Relaxed structures from a DFT study of cyclo[CCHCHCHCHCH] adsorbed on Mo(321) precovered with 7.2 C per nm²

They can include metastable forms and reference structures, such as a clean host or a free molecule. Learned potentials proposed many of the starting structures, and made any amorphous part.

A slab (C8Mo66), relaxed in rev-vdW-DF2 with the first 30 atoms held:
74
Lattice="9.9571 0 0 -1.9914 11.1768 0 0 0 22.5" pbc="T T F"
Mo 0 0 6
Mo 7.966 1.863 6
Mo 5.974 3.726 6
Mo 3.983 5.588 6
Mo 1.991 7.451 6
Mo 0 9.314 6
Mo 2.987 0.532 6.841
Mo 0.996 2.395 6.841
Mo 8.961 4.258 6.841
Mo 6.97 6.121 6.841
Mo 4.978 7.983 6.841
Mo 2.987 9.846 6.841
Mo 5.974 1.065 7.683
Mo 3.983 2.927 7.683
Mo 1.991 4.79 7.683
Mo 0 6.653 7.683
Mo 7.966 8.516 7.683
Mo 5.974 10.379 7.683
Mo 8.961 1.597 8.525
Mo 6.97 3.46 8.525
Mo 4.978 5.322 8.525
Mo 2.987 7.185 8.525
Mo 0.996 9.048 8.525
Mo -0.996 10.911 8.525
Mo 3.983 0.266 9.366
Mo 1.991 2.129 9.366
Mo 0 3.992 9.366
Mo 7.966 5.854 9.366
Mo 5.974 7.717 9.366
Mo 3.983 9.58 9.366
Mo 2.975 4.513 10.131
Mo 6.957 10.101 10.131
Mo 6.961 0.794 10.22
Mo 4.999 2.643 10.203
Mo 0.986 6.382 10.22
Mo -0.976 8.231 10.203
Mo 0.048 1.361 11.03
Mo 6.021 5.036 11.041
Mo 4.03 6.95 11.031
Mo 0.047 10.625 11.041
Mo 8.014 3.201 11.109
Mo 2.04 8.789 11.109
Mo 3 1.812 11.854
Mo 6.984 7.399 11.854
Mo 1.039 3.737 12.009
Mo -0.963 5.548 11.99
Mo 5.021 9.326 12.008
Mo 3.019 11.137 11.99
Mo 8.156 0.536 12.629
Mo 3.958 4.247 12.568
Mo 2.183 6.124 12.628
Mo 7.94 9.835 12.567
Mo 6.001 2.313 12.81
Mo 0.027 7.901 12.81
Mo 1.045 1.38 13.47
Mo 5.029 6.97 13.471
Mo 6.426 4.74 13.708
Mo 0.451 10.329 13.708
Mo 8.647 3.085 13.768
Mo 2.673 8.672 13.767
Mo 3.951 1.602 14.213
Mo 7.934 7.19 14.213
C 0.683 3.308 14.266
C 8.338 5.126 14.33
C 1.462 7.165 14.35
C 4.665 8.896 14.27
C 2.364 10.715 14.328
C 7.437 1.577 14.351
C 4.911 3.523 14.37
Mo 0.382 5.406 14.383
C -1.064 9.111 14.371
Mo 4.364 10.995 14.384
Mo 2.63 3.739 14.585
Mo 6.612 9.327 14.585

A slab (C8Mo66), relaxed in rev-vdW-DF2 with the first 30 atoms held:
74
Lattice="9.9571 0 0 -1.9914 11.1768 0 0 0 22.5" pbc="T T F"
Mo 0 0 6
Mo 7.966 1.863 6
Mo 5.974 3.726 6
Mo 3.983 5.588 6
Mo 1.991 7.451 6
Mo 0 9.314 6
Mo 2.987 0.532 6.841
Mo 0.996 2.395 6.841
Mo 8.961 4.258 6.841
Mo 6.97 6.121 6.841
Mo 4.978 7.983 6.841
Mo 2.987 9.846 6.841
Mo 5.974 1.065 7.683
Mo 3.983 2.927 7.683
Mo 1.991 4.79 7.683
Mo 0 6.653 7.683
Mo 7.966 8.516 7.683
Mo 5.974 10.379 7.683
Mo 8.961 1.597 8.525
Mo 6.97 3.46 8.525
Mo 4.978 5.322 8.525
Mo 2.987 7.185 8.525
Mo 0.996 9.048 8.525
Mo -0.996 10.911 8.525
Mo 3.983 0.266 9.366
Mo 1.991 2.129 9.366
Mo 0 3.992 9.366
Mo 7.966 5.854 9.366
Mo 5.974 7.717 9.366
Mo 3.983 9.58 9.366
Mo -1.018 8.251 10.12
Mo 6.943 10.099 10.141
Mo 6.939 0.789 10.223
Mo 4.986 2.635 10.196
Mo 3.007 4.517 10.216
Mo 1.039 6.36 10.176
Mo 0.029 1.355 11.044
Mo 2.076 8.769 11.02
Mo 0.049 10.638 11.042
Mo 7.987 3.174 11.061
Mo 6.035 5.076 11.082
Mo 4.062 6.918 11.082
Mo 2.99 1.829 11.932
Mo -0.949 5.542 11.871
Mo 1.09 3.724 11.961
Mo 7.032 7.466 11.982
Mo 4.987 9.293 11.998
Mo 2.949 11.113 11.999
Mo 0.043 7.948 12.472
Mo 8.051 0.474 12.627
Mo 7.967 9.905 12.624
Mo 4.16 4.193 12.685
Mo 5.955 2.363 12.773
Mo 2.093 6.109 12.798
Mo 0.996 1.302 13.515
Mo 7.083 5.103 13.5
Mo 8.61 2.868 13.627
Mo 4.761 6.838 13.7
Mo 2.502 8.689 13.696
Mo 0.264 10.281 13.963
Mo 3.892 1.557 14.249
Mo 0.103 5.327 14.194
C 4.437 8.835 14.229
C 0.534 3.255 14.279
C 3.526 5.418 14.335
C 6.779 7.042 14.264
C 0.98 7.31 14.29
C 2.261 10.686 14.264
C 7.246 1.576 14.358
Mo 4.269 10.952 14.366
Mo 6.454 9.064 14.451
Mo 2.471 3.714 14.559
Mo -1.209 7.62 14.558
C -1.536 9.746 14.761

A slab (C8Mo66), relaxed in rev-vdW-DF2 with the first 30 atoms held:
74
Lattice="9.9571 0 0 -1.9914 11.1768 0 0 0 22.5" pbc="T T F"
Mo 0 0 6
Mo 7.966 1.863 6
Mo 5.974 3.726 6
Mo 3.983 5.588 6
Mo 1.991 7.451 6
Mo 0 9.314 6
Mo 2.987 0.532 6.841
Mo 0.996 2.395 6.841
Mo 8.961 4.258 6.841
Mo 6.97 6.121 6.841
Mo 4.978 7.983 6.841
Mo 2.987 9.846 6.841
Mo 5.974 1.065 7.683
Mo 3.983 2.927 7.683
Mo 1.991 4.79 7.683
Mo 0 6.653 7.683
Mo 7.966 8.516 7.683
Mo 5.974 10.379 7.683
Mo 8.961 1.597 8.525
Mo 6.97 3.46 8.525
Mo 4.978 5.322 8.525
Mo 2.987 7.185 8.525
Mo 0.996 9.048 8.525
Mo -0.996 10.911 8.525
Mo 3.983 0.266 9.366
Mo 1.991 2.129 9.366
Mo 0 3.992 9.366
Mo 7.966 5.854 9.366
Mo 5.974 7.717 9.366
Mo 3.983 9.58 9.366
Mo 0.974 6.364 10.147
Mo 6.966 0.8 10.199
Mo 4.948 2.665 10.156
Mo 2.953 4.509 10.22
Mo -1.006 8.236 10.21
Mo 6.999 10.113 10.197
Mo 0.023 1.328 11.031
Mo 6.003 5.068 10.975
Mo 2.027 8.796 11.01
Mo 8.018 3.192 11.068
Mo 4.049 6.897 11.071
Mo 0.052 10.635 11.088
Mo 5.04 9.288 11.821
Mo 3.016 1.786 12.001
Mo 0.99 3.697 12.012
Mo 8.966 5.556 11.997
Mo 6.988 7.442 11.964
Mo 3.073 11.171 11.965
Mo 5.946 2.499 12.583
Mo 1.993 6.184 12.628
Mo 0.147 7.935 12.624
Mo 3.917 4.246 12.74
Mo 7.963 0.471 12.774
Mo 8.009 9.84 12.777
Mo 3.121 8.691 13.414
Mo 0.682 1.231 13.506
Mo 6.477 5.134 13.495
Mo 8.48 3.102 13.736
Mo 0.76 10.403 13.696
C 2.577 1.196 14.226
C 8.405 5.14 14.189
Mo 4.244 6.612 14.172
C 6.278 7.043 14.236
Mo 5.956 9.056 14.193
C 2.747 10.565 14.243
C 6.977 1.754 14.295
C 0.493 3.157 14.278
C -0.601 9.036 14.328
Mo 4.6 1.434 14.407
Mo 0.488 5.196 14.421
Mo 8.311 7.254 14.359
C 2.728 5.309 14.489
Mo 2.481 3.23 14.556
Mo 4.598 10.957 14.886

A slab (C8Mo66), relaxed in rev-vdW-DF2 with the first 30 atoms held:
74
Lattice="9.9571 0 0 -1.9914 11.1768 0 0 0 22.5" pbc="T T F"
Mo 0 0 6
Mo 7.966 1.863 6
Mo 5.974 3.726 6
Mo 3.983 5.588 6
Mo 1.991 7.451 6
Mo 0 9.314 6
Mo 2.987 0.532 6.841
Mo 0.996 2.395 6.841
Mo 8.961 4.258 6.841
Mo 6.97 6.121 6.841
Mo 4.978 7.983 6.841
Mo 2.987 9.846 6.841
Mo 5.974 1.065 7.683
Mo 3.983 2.927 7.683
Mo 1.991 4.79 7.683
Mo 0 6.653 7.683
Mo 7.966 8.516 7.683
Mo 5.974 10.379 7.683
Mo 8.961 1.597 8.525
Mo 6.97 3.46 8.525
Mo 4.978 5.322 8.525
Mo 2.987 7.185 8.525
Mo 0.996 9.048 8.525
Mo -0.996 10.911 8.525
Mo 3.983 0.266 9.366
Mo 1.991 2.129 9.366
Mo 0 3.992 9.366
Mo 7.966 5.854 9.366
Mo 5.974 7.717 9.366
Mo 3.983 9.58 9.366
Mo 2.971 4.517 10.109
Mo 6.95 10.104 10.141
Mo 6.971 0.781 10.236
Mo 5.027 2.626 10.2
Mo 0.977 6.388 10.152
Mo -1.005 8.239 10.19
Mo 4.039 6.921 11.047
Mo 0.052 10.628 11.033
Mo 0.063 1.371 11.058
Mo 8.04 3.195 11.118
Mo 6.028 5.043 11.061
Mo 2.033 8.806 11.115
Mo 3.017 1.797 11.828
Mo 6.957 7.404 11.905
Mo 1.065 3.768 12.011
Mo -0.973 5.541 11.973
Mo 5.001 9.287 12.041
Mo 3.036 11.138 12.004
Mo 3.967 4.187 12.489
Mo 2.058 6.213 12.568
Mo 7.955 9.853 12.568
Mo 8.182 0.529 12.652
Mo -0.025 7.909 12.681
Mo 6.042 2.332 12.838
Mo 1.14 1.508 13.551
Mo 6.406 4.757 13.743
Mo 4.747 6.829 13.697
Mo 0.492 10.272 13.679
Mo 8.742 3.116 13.784
Mo 2.714 8.619 13.823
Mo 3.932 1.573 14.18
Mo 7.968 7.18 14.207
C 4.691 8.922 14.237
C 0.917 3.467 14.273
C 8.363 5.123 14.298
C 2.39 10.698 14.296
C 7.517 1.609 14.369
C 4.895 3.448 14.372
Mo 0.425 5.461 14.368
C -1.014 9.065 14.359
Mo 4.393 11.041 14.387
C 2.749 6.465 14.537
Mo 2.926 4.375 14.633
Mo 6.616 9.314 14.561

A slab (C14H5Mo66), relaxed in rev-vdW-DF2 with the first 30 atoms held:
85
Lattice="9.9571 0 0 -1.9914 11.1768 0 0 0 25" pbc="T T F"
Mo 0 0 6
Mo 7.966 1.863 6
Mo 5.974 3.726 6
Mo 3.983 5.588 6
Mo 1.991 7.451 6
Mo 0 9.314 6
Mo 2.987 0.532 6.841
Mo 0.996 2.395 6.841
Mo 8.961 4.258 6.841
Mo 6.97 6.121 6.841
Mo 4.978 7.983 6.841
Mo 2.987 9.846 6.841
Mo 5.974 1.065 7.683
Mo 3.983 2.927 7.683
Mo 1.991 4.79 7.683
Mo 0 6.653 7.683
Mo 7.966 8.516 7.683
Mo 5.974 10.379 7.683
Mo 8.961 1.597 8.525
Mo 6.97 3.46 8.525
Mo 4.978 5.322 8.525
Mo 2.987 7.185 8.525
Mo 0.996 9.048 8.525
Mo -0.996 10.911 8.525
Mo 3.983 0.266 9.366
Mo 1.991 2.129 9.366
Mo 0 3.992 9.366
Mo 7.966 5.854 9.366
Mo 5.974 7.717 9.366
Mo 3.983 9.58 9.366
Mo 2.954 4.522 10.143
Mo 0.946 6.396 10.145
Mo 6.995 0.79 10.203
Mo 4.979 2.67 10.172
Mo -1.025 8.228 10.239
Mo 6.979 10.071 10.198
Mo 6.026 5.054 11.031
Mo 4.014 6.929 11.048
Mo 1.963 8.81 10.975
Mo 0.013 10.653 11.038
Mo 0.059 1.327 11.062
Mo 8.034 3.188 11.087
Mo 3.08 11.163 11.847
Mo 5.017 9.226 11.915
Mo 3.107 1.833 12.017
Mo 1.04 3.678 11.974
Mo -0.97 5.527 12.021
Mo 6.949 7.389 12.001
Mo 3.955 4.331 12.588
Mo 1.931 6.206 12.553
Mo 8.1 0.448 12.672
Mo 6.014 2.369 12.671
Mo -0.05 7.975 12.783
Mo 8.009 9.846 12.808
Mo 2.667 8.637 13.399
Mo 0.922 1.193 13.541
Mo 0.968 10.445 13.505
Mo 6.569 4.933 13.637
Mo 8.633 2.976 13.714
Mo 4.455 6.809 13.813
C 6.486 6.921 14.104
C 5.052 3.604 14.246
Mo 4.226 10.862 14.18
C 2.895 1.217 14.253
C 7.222 1.563 14.317
C 0.676 3.095 14.287
C 8.525 4.994 14.279
C 2.871 5.505 14.289
Mo 0.63 5.096 14.399
Mo 2.739 3.308 14.493
C 4.424 8.803 14.455
Mo 6.397 8.917 14.594
Mo 8.43 6.963 14.656
Mo 4.782 1.629 14.78
C -0.328 9.464 14.882
C -1.564 10.254 15.152
H 0.586 0.191 15.325
H 1.059 8.05 15.834
C 0.019 8.383 15.778
C 7.469 9.793 16.211
C 7.678 8.408 16.63
C -0.944 7.839 16.656
H 6.961 10.518 16.853
H 6.96 7.983 17.338
H -0.675 7.1 17.413

A slab (C14H5Mo66), relaxed in rev-vdW-DF2 with the first 30 atoms held:
85
Lattice="9.9571 0 0 -1.9914 11.1768 0 0 0 25" pbc="T T F"
Mo 0 0 6
Mo 7.966 1.863 6
Mo 5.974 3.726 6
Mo 3.983 5.588 6
Mo 1.991 7.451 6
Mo 0 9.314 6
Mo 2.987 0.532 6.841
Mo 0.996 2.395 6.841
Mo 8.961 4.258 6.841
Mo 6.97 6.121 6.841
Mo 4.978 7.983 6.841
Mo 2.987 9.846 6.841
Mo 5.974 1.065 7.683
Mo 3.983 2.927 7.683
Mo 1.991 4.79 7.683
Mo 0 6.653 7.683
Mo 7.966 8.516 7.683
Mo 5.974 10.379 7.683
Mo 8.961 1.597 8.525
Mo 6.97 3.46 8.525
Mo 4.978 5.322 8.525
Mo 2.987 7.185 8.525
Mo 0.996 9.048 8.525
Mo -0.996 10.911 8.525
Mo 3.983 0.266 9.366
Mo 1.991 2.129 9.366
Mo 0 3.992 9.366
Mo 7.966 5.854 9.366
Mo 5.974 7.717 9.366
Mo 3.983 9.58 9.366
Mo 0.955 6.391 10.148
Mo 6.979 0.784 10.19
Mo 5.004 2.663 10.207
Mo 2.974 4.531 10.167
Mo -1.025 8.221 10.229
Mo 6.965 10.063 10.179
Mo 0.05 1.343 11.034
Mo 4.027 6.926 11.046
Mo 1.976 8.816 10.998
Mo 0 10.647 10.982
Mo 8.04 3.2 11.087
Mo 6.019 5.032 11.076
Mo 3.047 1.838 11.861
Mo 3.078 11.145 11.916
Mo 1.074 3.691 11.998
Mo -0.947 5.533 12.015
Mo 6.972 7.363 12.005
Mo 4.989 9.236 11.975
Mo 8.129 0.454 12.589
Mo 1.969 6.24 12.55
Mo 3.955 4.261 12.669
Mo 6.113 2.333 12.78
Mo -0.047 7.95 12.787
Mo 7.936 9.825 12.759
Mo 0.714 10.405 13.443
Mo 1.037 1.202 13.46
Mo 2.701 8.769 13.466
Mo 8.771 2.99 13.691
Mo 6.595 4.85 13.706
Mo 4.528 6.789 13.724
C 6.532 6.867 14.104
Mo 4.155 1.567 14.187
C 7.541 1.528 14.34
C 0.828 3.114 14.273
C 5.103 3.505 14.314
C 8.565 4.951 14.348
C 2.927 5.558 14.269
C 4.541 8.808 14.295
C 2.518 10.717 14.308
Mo 0.661 5.142 14.387
Mo 4.498 10.954 14.422
Mo 6.461 8.863 14.611
Mo 8.465 6.93 14.688
Mo 2.769 3.521 14.788
C -0.406 9.332 14.904
C -1.598 10.165 15.214
H 0.531 0.103 15.28
C 0.012 8.324 15.847
H 1.058 8.008 15.884
C 7.466 9.721 16.287
C -0.943 7.768 16.726
C 7.67 8.319 16.674
H 6.971 10.442 16.941
H 6.943 7.876 17.36
H -0.674 7.034 17.488

A slab (C14H5Mo66), relaxed in rev-vdW-DF2 with the first 30 atoms held:
85
Lattice="9.9571 0 0 -1.9914 11.1768 0 0 0 25" pbc="T T F"
Mo 0 0 6
Mo 7.966 1.863 6
Mo 5.974 3.726 6
Mo 3.983 5.588 6
Mo 1.991 7.451 6
Mo 0 9.314 6
Mo 2.987 0.532 6.841
Mo 0.996 2.395 6.841
Mo 8.961 4.258 6.841
Mo 6.97 6.121 6.841
Mo 4.978 7.983 6.841
Mo 2.987 9.846 6.841
Mo 5.974 1.065 7.683
Mo 3.983 2.927 7.683
Mo 1.991 4.79 7.683
Mo 0 6.653 7.683
Mo 7.966 8.516 7.683
Mo 5.974 10.379 7.683
Mo 8.961 1.597 8.525
Mo 6.97 3.46 8.525
Mo 4.978 5.322 8.525
Mo 2.987 7.185 8.525
Mo 0.996 9.048 8.525
Mo -0.996 10.911 8.525
Mo 3.983 0.266 9.366
Mo 1.991 2.129 9.366
Mo 0 3.992 9.366
Mo 7.966 5.854 9.366
Mo 5.974 7.717 9.366
Mo 3.983 9.58 9.366
Mo 0.955 6.386 10.111
Mo 6.97 0.783 10.213
Mo 5.003 2.664 10.208
Mo 2.979 4.521 10.152
Mo -1.027 8.232 10.187
Mo 6.965 10.074 10.192
Mo 0.056 1.338 11.044
Mo 4.032 6.933 11.031
Mo 2.02 8.807 10.967
Mo 8.034 3.18 11.088
Mo 6.019 5.051 11.099
Mo 0.047 10.648 11.066
Mo 3.029 1.836 11.845
Mo 1.059 3.709 11.985
Mo -0.978 5.516 11.98
Mo 6.98 7.41 12.022
Mo 4.972 9.287 11.965
Mo 2.995 11.143 11.954
Mo 1.944 6.228 12.501
Mo 8.16 0.445 12.643
Mo 3.932 4.291 12.675
Mo -0.021 7.986 12.65
Mo 8.025 9.845 12.689
Mo 6.079 2.351 12.796
Mo 1.087 1.206 13.538
Mo 2.471 8.81 13.516
Mo 8.723 3.003 13.689
Mo 4.51 6.874 13.66
Mo 6.546 4.892 13.756
C 6.49 6.962 14.148
Mo 4.018 1.56 14.168
C 0.781 3.155 14.244
C 2.91 5.644 14.239
C 4.433 8.898 14.153
C 2.2 10.697 14.179
C 7.473 1.534 14.347
C 5.056 3.494 14.309
C 8.525 5.02 14.27
Mo 0.595 5.203 14.334
Mo 4.31 11.011 14.32
Mo 8.449 7.109 14.519
Mo 6.431 9.027 14.524
Mo 0.206 10.199 14.507
Mo 2.7 3.602 14.763
H 0.034 1.104 15.668
C 0.501 0.113 15.816
C 8.37 8.879 15.795
C 7.554 10.12 16.01
H 0.293 7.887 16.434
C -0.281 8.818 16.364
C 1.739 0.084 16.539
H 2.261 1.013 16.785
C 0.356 10.017 16.831
H 7.001 10.126 16.974
H 1.327 9.968 17.323

A slab (C14H5Mo66), relaxed in rev-vdW-DF2 with the first 30 atoms held:
85
Lattice="9.9571 0 0 -1.9914 11.1768 0 0 0 25" pbc="T T F"
Mo 0 0 6
Mo 7.966 1.863 6
Mo 5.974 3.726 6
Mo 3.983 5.588 6
Mo 1.991 7.451 6
Mo 0 9.314 6
Mo 2.987 0.532 6.841
Mo 0.996 2.395 6.841
Mo 8.961 4.258 6.841
Mo 6.97 6.121 6.841
Mo 4.978 7.983 6.841
Mo 2.987 9.846 6.841
Mo 5.974 1.065 7.683
Mo 3.983 2.927 7.683
Mo 1.991 4.79 7.683
Mo 0 6.653 7.683
Mo 7.966 8.516 7.683
Mo 5.974 10.379 7.683
Mo 8.961 1.597 8.525
Mo 6.97 3.46 8.525
Mo 4.978 5.322 8.525
Mo 2.987 7.185 8.525
Mo 0.996 9.048 8.525
Mo -0.996 10.911 8.525
Mo 3.983 0.266 9.366
Mo 1.991 2.129 9.366
Mo 0 3.992 9.366
Mo 7.966 5.854 9.366
Mo 5.974 7.717 9.366
Mo 3.983 9.58 9.366
Mo 2.974 4.526 10.145
Mo 6.96 0.782 10.232
Mo 5.006 2.662 10.194
Mo 0.971 6.38 10.194
Mo -1.018 8.226 10.183
Mo 6.961 10.069 10.205
Mo 0.035 1.353 11.028
Mo 4.023 6.948 10.974
Mo -0.009 10.629 10.973
Mo 8.014 3.198 11.094
Mo 6.035 5.059 11.054
Mo 2.031 8.781 11.1
Mo 3.024 1.849 11.859
Mo 2.991 11.131 11.936
Mo 1.054 3.722 11.979
Mo -0.957 5.528 11.963
Mo 6.964 7.422 12.017
Mo 4.957 9.323 12.017
Mo 8.176 0.466 12.642
Mo 3.992 4.309 12.577
Mo 2.059 6.175 12.642
Mo -0.043 7.946 12.682
Mo 7.984 9.799 12.708
Mo 6.04 2.323 12.82
Mo 1.039 1.264 13.431
Mo 0.64 10.48 13.426
Mo 4.596 6.967 13.462
Mo 8.69 3.001 13.715
Mo 6.565 4.902 13.701
Mo 2.407 8.703 13.994
C 6.486 6.924 14.142
C 4.444 8.896 14.133
Mo 4.053 1.617 14.24
C 7.425 1.556 14.315
C 0.716 3.123 14.255
C 4.998 3.62 14.301
C 8.494 4.992 14.372
Mo 0.524 5.207 14.421
C 1.086 7.224 14.426
Mo 4.317 10.968 14.37
Mo 2.669 3.607 14.566
Mo 8.46 7.039 14.56
C 2.313 10.753 14.599
Mo 6.418 8.998 14.724
H -0.648 9.991 15.829
H 9.54 0.56 16.054
C -1.664 9.695 16.11
C 7.959 8.297 16.223
C 7.319 10.689 16.264
C 5.98 10.333 16.62
H 5.245 11.124 16.809
C 6.689 8.001 16.857
C 5.715 8.989 17.039
H 6.426 6.961 17.067
H 4.72 8.727 17.404

A slab (C14H5Mo66), relaxed in rev-vdW-DF2 with the first 30 atoms held:
85
Lattice="9.9571 0 0 -1.9914 11.1768 0 0 0 25" pbc="T T F"
Mo 0 0 6
Mo 7.966 1.863 6
Mo 5.974 3.726 6
Mo 3.983 5.588 6
Mo 1.991 7.451 6
Mo 0 9.314 6
Mo 2.987 0.532 6.841
Mo 0.996 2.395 6.841
Mo 8.961 4.258 6.841
Mo 6.97 6.121 6.841
Mo 4.978 7.983 6.841
Mo 2.987 9.846 6.841
Mo 5.974 1.065 7.683
Mo 3.983 2.927 7.683
Mo 1.991 4.79 7.683
Mo 0 6.653 7.683
Mo 7.966 8.516 7.683
Mo 5.974 10.379 7.683
Mo 8.961 1.597 8.525
Mo 6.97 3.46 8.525
Mo 4.978 5.322 8.525
Mo 2.987 7.185 8.525
Mo 0.996 9.048 8.525
Mo -0.996 10.911 8.525
Mo 3.983 0.266 9.366
Mo 1.991 2.129 9.366
Mo 0 3.992 9.366
Mo 7.966 5.854 9.366
Mo 5.974 7.717 9.366
Mo 3.983 9.58 9.366
Mo 4.961 2.665 10.139
Mo 6.968 0.783 10.179
Mo 2.956 4.524 10.205
Mo 0.966 6.391 10.174
Mo 6.969 10.076 10.198
Mo -1.02 8.226 10.261
Mo 0.032 1.33 11.004
Mo 6.008 5.071 10.962
Mo 1.971 8.812 10.994
Mo -0.013 10.645 11.023
Mo 8.038 3.195 11.056
Mo 4.036 6.927 11.082
Mo 5.055 -0.001 11.906
Mo 5.037 9.25 11.942
Mo 3.048 1.826 11.965
Mo 1.022 3.7 11.986
Mo -0.95 5.523 12.005
Mo 6.969 7.416 12.012
Mo 8.027 0.502 12.637
Mo 5.985 2.44 12.573
Mo 2.001 6.198 12.615
Mo 3.998 4.241 12.683
Mo 0.015 7.964 12.801
Mo 7.936 9.827 12.874
Mo 6.638 4.96 13.409
Mo 2.832 8.723 13.406
Mo 0.749 1.235 13.464
Mo 0.794 10.493 13.496
Mo 8.554 2.971 13.766
Mo 4.448 6.663 13.959
C 6.499 6.835 14.093
C 2.665 1.245 14.158
C 7.011 1.671 14.299
C 0.61 3.126 14.268
C 8.515 4.96 14.275
C 2.677 10.611 14.269
Mo 0.628 5.12 14.425
C 2.892 5.374 14.381
Mo 4.688 1.447 14.453
Mo 2.622 3.243 14.531
Mo 4.637 10.734 14.49
Mo 8.477 6.911 14.638
C 4.499 8.62 14.576
Mo 6.453 8.755 14.737
C -0.363 9.435 14.93
C -1.601 10.13 15.348
H 0.43 0.063 15.412
H 1.159 8.057 15.714
C 0.097 8.318 15.726
C 7.53 9.559 16.404
C -0.778 7.661 16.625
C 7.807 8.149 16.694
H 7.021 10.204 17.125
H -0.416 6.916 17.336
H 7.152 7.645 17.409

A slab (C8Mo66), relaxed in rev-vdW-DF2 with the first 30 atoms held:
74
Lattice="9.9571 0 0 -1.9914 11.1768 0 0 0 25" pbc="T T F"
Mo 0 0 6
Mo 7.966 1.863 6
Mo 5.974 3.726 6
Mo 3.983 5.588 6
Mo 1.991 7.451 6
Mo 0 9.314 6
Mo 2.987 0.532 6.841
Mo 0.996 2.395 6.841
Mo 8.961 4.258 6.841
Mo 6.97 6.121 6.841
Mo 4.978 7.983 6.841
Mo 2.987 9.846 6.841
Mo 5.974 1.065 7.683
Mo 3.983 2.927 7.683
Mo 1.991 4.79 7.683
Mo 0 6.653 7.683
Mo 7.966 8.516 7.683
Mo 5.974 10.379 7.683
Mo 8.961 1.597 8.525
Mo 6.97 3.46 8.525
Mo 4.978 5.322 8.525
Mo 2.987 7.185 8.525
Mo 0.996 9.048 8.525
Mo -0.996 10.911 8.525
Mo 3.983 0.266 9.366
Mo 1.991 2.129 9.366
Mo 0 3.992 9.366
Mo 7.966 5.854 9.366
Mo 5.974 7.717 9.366
Mo 3.983 9.58 9.366
Mo 2.961 4.522 10.149
Mo 0.955 6.385 10.133
Mo 6.989 0.778 10.217
Mo 4.98 2.662 10.179
Mo -1.028 8.221 10.196
Mo 6.97 10.079 10.213
Mo 6.028 5.056 11.031
Mo 1.988 8.805 10.976
Mo 0.011 10.654 11.034
Mo 0.067 1.346 11.058
Mo 8.038 3.181 11.087
Mo 4.027 6.935 11.057
Mo 5.026 9.243 11.935
Mo 3.046 11.138 11.924
Mo 3.095 1.843 11.997
Mo 1.046 3.711 11.976
Mo -0.977 5.521 12.003
Mo 6.943 7.413 12.012
Mo 3.963 4.361 12.611
Mo 1.94 6.21 12.567
Mo 8.154 0.413 12.745
Mo 6.018 2.367 12.662
Mo -0.03 7.97 12.654
Mo 8.107 9.822 12.747
Mo 0.912 1.231 13.533
Mo 2.621 8.656 13.496
Mo 0.923 10.454 13.471
Mo 8.614 3 13.743
Mo 6.547 4.975 13.65
Mo 4.42 6.853 13.9
C 8.526 5.046 14.222
C 6.454 6.974 14.181
C 2.827 1.186 14.302
C 7.201 1.563 14.299
C 0.653 3.121 14.302
C 5.06 3.598 14.25
C 2.869 5.48 14.318
Mo 4.241 10.822 14.292
Mo 0.626 5.129 14.412
Mo 8.425 7.067 14.443
Mo 6.261 8.996 14.354
Mo 2.717 3.296 14.49
Mo 4.751 1.604 14.705
C 4.259 8.756 14.744
